Relaxed structures: Cs2CdS2

In Cs2CdS2, one Cd atom in 6 was replaced by Cu, Zn or Ga. All runs used one cell of 30 atoms, in which the atoms and the lattice relaxed.

Cs2CdS2 (started in Ibam), relaxed in HSE12:
{"group": "C2/c", "cell": {"a": 10.085, "b": 13.941, "c": 6.772, "beta": 132.18}, "sites": [["Cd", "4e", 0, 0, 0.25], ["Cs", "8f", 0.1609, 0.3523, 0.1609], ["S", "8f", 0.1847, 0.0985, 0.1847]]}

Cu substituting for Cd in Cs2CdS2 (Ibam), 1 in 6, spin-polarized, relaxed in HSE06:
{"group": "C2", "cell": {"a": 10.024, "b": 13.994, "c": 15.423, "beta": 103.89}, "sites": [["Cd", "2b", 0, 0.2498, 0.5], ["Cd", "4c", 0.1657, 0.251, 0.3336], ["Cd", "4c", 0.1679, 0.75, 0.8346], ["Cs", "4c", 0.0177, 0.3955, 0.1354], ["Cs", "4c", 0.0286, 0.601, 0.639], ["Cs", "4c", 0.1334, 0.8984, 0.1887], ["Cs", "4c", 0.1481, 0.1041, 0.6998], ["Cs", "4c", 0.1894, 0.8985, 0.4684], ["Cs", "4c", 0.1985, 0.1026, 0.972], ["Cu", "2a", 0, 0.7486, 0], ["S", "4c", 0.0253, 0.649, 0.1291], ["S", "4c", 0.0431, 0.3485, 0.646], ["S", "4c", 0.123, 0.1536, 0.1874], ["S", "4c", 0.1277, 0.8492, 0.6893], ["S", "4c", 0.1822, 0.8475, 0.9766], ["S", "4c", 0.2082, 0.1519, 0.4791]]}

Cu substituting for Cd in Cs2CdS2 (Ibam), 1 in 6, spin-polarized, relaxed in PBEsol:
{"group": "C2", "cell": {"a": 9.826, "b": 13.821, "c": 15.155, "beta": 104.37}, "sites": [["Cd", "2b", 0, 0.2497, 0.5], ["Cd", "4c", 0.165, 0.251, 0.3338], ["Cd", "4c", 0.1692, 0.7502, 0.8344], ["Cs", "4c", 0.0177, 0.3953, 0.1355], ["Cs", "4c", 0.0306, 0.6011, 0.6402], ["Cs", "4c", 0.132, 0.8974, 0.1884], ["Cs", "4c", 0.1493, 0.105, 0.7001], ["Cs", "4c", 0.1905, 0.8989, 0.4692], ["Cs", "4c", 0.1996, 0.1023, 0.9725], ["Cu", "2a", 0, 0.7478, 0], ["S", "4c", 0.027, 0.6495, 0.1293], ["S", "4c", 0.0457, 0.3497, 0.647], ["S", "4c", 0.1209, 0.1518, 0.1869], ["S", "4c", 0.1277, 0.8514, 0.6887], ["S", "4c", 0.1834, 0.8468, 0.9784], ["S", "4c", 0.2106, 0.1509, 0.4804]]}

Cu substituting for Cd in Cs2CdS2 (Ibam), 1 in 6, spin-polarized, relaxed in r2SCAN:
{"group": "C2", "cell": {"a": 9.963, "b": 14.049, "c": 15.351, "beta": 104.1}, "sites": [["Cd", "2b", 0, 0.2499, 0.5], ["Cd", "4c", 0.1658, 0.251, 0.3335], ["Cd", "4c", 0.1679, 0.75, 0.8347], ["Cs", "4c", 0.0191, 0.3961, 0.135], ["Cs", "4c", 0.0289, 0.6006, 0.64], ["Cs", "4c", 0.1344, 0.8982, 0.1895], ["Cs", "4c", 0.1484, 0.104, 0.7], ["Cs", "4c", 0.1903, 0.8996, 0.4693], ["Cs", "4c", 0.1977, 0.1016, 0.9721], ["Cu", "2a", 0, 0.7481, 0], ["S", "4c", 0.027, 0.6498, 0.1292], ["S", "4c", 0.0432, 0.3492, 0.6462], ["S", "4c", 0.1233, 0.1526, 0.1875], ["S", "4c", 0.1279, 0.8502, 0.6895], ["S", "4c", 0.1831, 0.8466, 0.9777], ["S", "4c", 0.2089, 0.1516, 0.4795]]}

Cu substituting for Cd in Cs2CdS2 (Ibam), 1 in 6, spin-polarized, relaxed in HSE12:
{"group": "C2", "cell": {"a": 9.998, "b": 13.974, "c": 15.378, "beta": 103.85}, "sites": [["Cd", "2b", 0, 0.2497, 0.5], ["Cd", "4c", 0.1658, 0.251, 0.3335], ["Cd", "4c", 0.1676, 0.7501, 0.8347], ["Cs", "4c", 0.0177, 0.3956, 0.1351], ["Cs", "4c", 0.0281, 0.6009, 0.6391], ["Cs", "4c", 0.134, 0.8986, 0.1892], ["Cs", "4c", 0.1484, 0.1039, 0.7], ["Cs", "4c", 0.1893, 0.8987, 0.4686], ["Cs", "4c", 0.1979, 0.1022, 0.972], ["Cu", "2a", 0, 0.7485, 0], ["S", "4c", 0.0258, 0.6489, 0.1293], ["S", "4c", 0.0429, 0.3485, 0.646], ["S", "4c", 0.1233, 0.1536, 0.1873], ["S", "4c", 0.1275, 0.8492, 0.6893], ["S", "4c", 0.1826, 0.8478, 0.9768], ["S", "4c", 0.2082, 0.1518, 0.4791]]}

Zn substituting for Cd in Cs2CdS2 (Ibam), 1 in 6, relaxed in HSE06:
{"group": "C2", "cell": {"a": 10.047, "b": 13.949, "c": 15.407, "beta": 103.2}, "sites": [["Cd", "2b", 0, 0.2508, 0.5], ["Cd", "4c", 0.1651, 0.7495, 0.8361], ["Cd", "4c", 0.1678, 0.2511, 0.3331], ["Cs", "4c", 0.0235, 0.3966, 0.1358], ["Cs", "4c", 0.0249, 0.6026, 0.639], ["Cs", "4c", 0.1391, 0.8971, 0.1918], ["Cs", "4c", 0.1439, 0.1044, 0.6986], ["Cs", "4c", 0.1899, 0.8991, 0.469], ["Cs", "4c", 0.1948, 0.1003, 0.9714], ["S", "4c", 0.0388, 0.6528, 0.1351], ["S", "4c", 0.0401, 0.3496, 0.6457], ["S", "4c", 0.1264, 0.8497, 0.691], ["S", "4c", 0.1275, 0.1521, 0.1877], ["S", "4c", 0.1943, 0.8431, 0.9826], ["S", "4c", 0.2084, 0.1527, 0.4789], ["Zn", "2a", 0, 0.7478, 0]]}

Zn substituting for Cd in Cs2CdS2 (Ibam), 1 in 6, relaxed in PBEsol:
{"group": "C2", "cell": {"a": 9.85, "b": 13.787, "c": 15.139, "beta": 103.59}, "sites": [["Cd", "2b", 0, 0.2507, 0.5], ["Cd", "4c", 0.1656, 0.7496, 0.836], ["Cd", "4c", 0.1674, 0.251, 0.3331], ["Cs", "4c", 0.0247, 0.3965, 0.1361], ["Cs", "4c", 0.0263, 0.6028, 0.64], ["Cs", "4c", 0.138, 0.897, 0.1917], ["Cs", "4c", 0.1434, 0.1047, 0.6981], ["Cs", "4c", 0.1912, 0.8989, 0.47], ["Cs", "4c", 0.1959, 0.1001, 0.972], ["S", "4c", 0.0402, 0.652, 0.1355], ["S", "4c", 0.0423, 0.3507, 0.6466], ["S", "4c", 0.1252, 0.8511, 0.6901], ["S", "4c", 0.1253, 0.1508, 0.1868], ["S", "4c", 0.1957, 0.844, 0.9837], ["S", "4c", 0.2103, 0.1515, 0.4799], ["Zn", "2a", 0, 0.7479, 0]]}

Zn substituting for Cd in Cs2CdS2 (Ibam), 1 in 6, relaxed in r2SCAN:
{"group": "C2", "cell": {"a": 9.989, "b": 14.009, "c": 15.339, "beta": 103.45}, "sites": [["Cd", "2b", 0, 0.2509, 0.5], ["Cd", "4c", 0.1653, 0.7495, 0.8362], ["Cd", "4c", 0.1676, 0.2511, 0.3329], ["Cs", "4c", 0.0246, 0.3973, 0.1356], ["Cs", "4c", 0.0254, 0.6023, 0.6398], ["Cs", "4c", 0.1392, 0.8976, 0.1925], ["Cs", "4c", 0.1437, 0.1041, 0.6984], ["Cs", "4c", 0.1906, 0.8998, 0.4699], ["Cs", "4c", 0.1946, 0.0989, 0.9716], ["S", "4c", 0.0392, 0.6528, 0.1348], ["S", "4c", 0.0404, 0.3502, 0.6458], ["S", "4c", 0.1265, 0.8504, 0.691], ["S", "4c", 0.1271, 0.1515, 0.1876], ["S", "4c", 0.1944, 0.8427, 0.9833], ["S", "4c", 0.2088, 0.1524, 0.4791], ["Zn", "2a", 0, 0.7477, 0]]}

Zn substituting for Cd in Cs2CdS2 (Ibam), 1 in 6, relaxed in HSE12:
{"group": "C2", "cell": {"a": 10.026, "b": 13.926, "c": 15.371, "beta": 103.2}, "sites": [["Cd", "2b", 0, 0.2508, 0.5], ["Cd", "4c", 0.1652, 0.7495, 0.8361], ["Cd", "4c", 0.1678, 0.2511, 0.333], ["Cs", "4c", 0.0233, 0.3967, 0.1357], ["Cs", "4c", 0.0246, 0.6025, 0.639], ["Cs", "4c", 0.1394, 0.8972, 0.192], ["Cs", "4c", 0.1442, 0.1043, 0.6987], ["Cs", "4c", 0.1897, 0.8992, 0.469], ["Cs", "4c", 0.1945, 0.1001, 0.9713], ["S", "4c", 0.0388, 0.6528, 0.1351], ["S", "4c", 0.0401, 0.3496, 0.6457], ["S", "4c", 0.1265, 0.8497, 0.691], ["S", "4c", 0.1275, 0.1521, 0.1877], ["S", "4c", 0.1944, 0.8432, 0.9826], ["S", "4c", 0.2084, 0.1527, 0.4789], ["Zn", "2a", 0, 0.7478, 0]]}

Ga substituting for Cd in Cs2CdS2 (Ibam), 1 in 6, spin-polarized, relaxed in HSE06:
{"group": "C2", "cell": {"a": 10.091, "b": 13.978, "c": 15.48, "beta": 103.38}, "sites": [["Cd", "2b", 0, 0.2495, 0.5], ["Cd", "4c", 0.1661, 0.7503, 0.8339], ["Cd", "4c", 0.1665, 0.2498, 0.3329], ["Cs", "4c", 0.0223, 0.3978, 0.137], ["Cs", "4c", 0.025, 0.6015, 0.6367], ["Cs", "4c", 0.1401, 0.8981, 0.1933], ["Cs", "4c", 0.1432, 0.1021, 0.6965], ["Cs", "4c", 0.1906, 0.8969, 0.4698], ["Cs", "4c", 0.1941, 0.1035, 0.9706], ["Ga", "2a", 0, 0.7505, 0], ["S", "4c", 0.0387, 0.6518, 0.1422], ["S", "4c", 0.0407, 0.3477, 0.6454], ["S", "4c", 0.1263, 0.848, 0.6887], ["S", "4c", 0.1269, 0.1521, 0.1872], ["S", "4c", 0.2025, 0.8494, 0.9781], ["S", "4c", 0.2064, 0.151, 0.4778]]}

Ga substituting for Cd in Cs2CdS2 (Ibam), 1 in 6, spin-polarized, relaxed in PBEsol:
{"group": "C2", "cell": {"a": 9.894, "b": 13.813, "c": 15.206, "beta": 103.68}, "sites": [["Cd", "2b", 0, 0.2495, 0.5], ["Cd", "4c", 0.1662, 0.7502, 0.8341], ["Cd", "4c", 0.1664, 0.25, 0.3328], ["Cs", "4c", 0.0233, 0.3976, 0.1373], ["Cs", "4c", 0.0263, 0.6017, 0.6373], ["Cs", "4c", 0.1394, 0.8979, 0.1934], ["Cs", "4c", 0.1423, 0.1026, 0.6961], ["Cs", "4c", 0.1921, 0.897, 0.4709], ["Cs", "4c", 0.1946, 0.103, 0.9712], ["Ga", "2a", 0, 0.7505, 0], ["S", "4c", 0.0401, 0.6509, 0.1414], ["S", "4c", 0.0427, 0.349, 0.6465], ["S", "4c", 0.1245, 0.8494, 0.6883], ["S", "4c", 0.1252, 0.1508, 0.1862], ["S", "4c", 0.2029, 0.8499, 0.9796], ["S", "4c", 0.2085, 0.1499, 0.4787]]}

Ga substituting for Cd in Cs2CdS2 (Ibam), 1 in 6, spin-polarized, relaxed in r2SCAN:
{"group": "C2", "cell": {"a": 10.031, "b": 14.039, "c": 15.413, "beta": 103.6}, "sites": [["Cd", "2b", 0, 0.2496, 0.5], ["Cd", "4c", 0.1662, 0.7501, 0.8339], ["Cd", "4c", 0.1664, 0.2499, 0.3329], ["Cs", "4c", 0.0233, 0.3985, 0.1372], ["Cs", "4c", 0.0258, 0.6011, 0.637], ["Cs", "4c", 0.14, 0.8984, 0.1935], ["Cs", "4c", 0.1426, 0.1017, 0.6963], ["Cs", "4c", 0.1914, 0.8977, 0.4704], ["Cs", "4c", 0.194, 0.1026, 0.9709], ["Ga", "2a", 0, 0.7504, 0], ["S", "4c", 0.039, 0.6514, 0.1419], ["S", "4c", 0.0411, 0.3484, 0.6455], ["S", "4c", 0.126, 0.8486, 0.6886], ["S", "4c", 0.1265, 0.1515, 0.1873], ["S", "4c", 0.2027, 0.8496, 0.9784], ["S", "4c", 0.207, 0.1507, 0.4781]]}

Ga substituting for Cd in Cs2CdS2 (Ibam), 1 in 6, spin-polarized, relaxed in HSE12:
{"group": "C2", "cell": {"a": 10.067, "b": 13.954, "c": 15.441, "beta": 103.38}, "sites": [["Cd", "2b", 0, 0.2496, 0.5], ["Cd", "4c", 0.1663, 0.7502, 0.8339], ["Cd", "4c", 0.1663, 0.2499, 0.3329], ["Cs", "4c", 0.0221, 0.398, 0.137], ["Cs", "4c", 0.025, 0.6014, 0.6365], ["Cs", "4c", 0.1402, 0.8981, 0.1933], ["Cs", "4c", 0.1435, 0.102, 0.6965], ["Cs", "4c", 0.1903, 0.8971, 0.4697], ["Cs", "4c", 0.1939, 0.1034, 0.9704], ["Ga", "2a", 0, 0.7504, 0], ["S", "4c", 0.0386, 0.6517, 0.1425], ["S", "4c", 0.0408, 0.3478, 0.6454], ["S", "4c", 0.1265, 0.8481, 0.6887], ["S", "4c", 0.1268, 0.152, 0.1873], ["S", "4c", 0.203, 0.8494, 0.9781], ["S", "4c", 0.2064, 0.151, 0.4779]]}
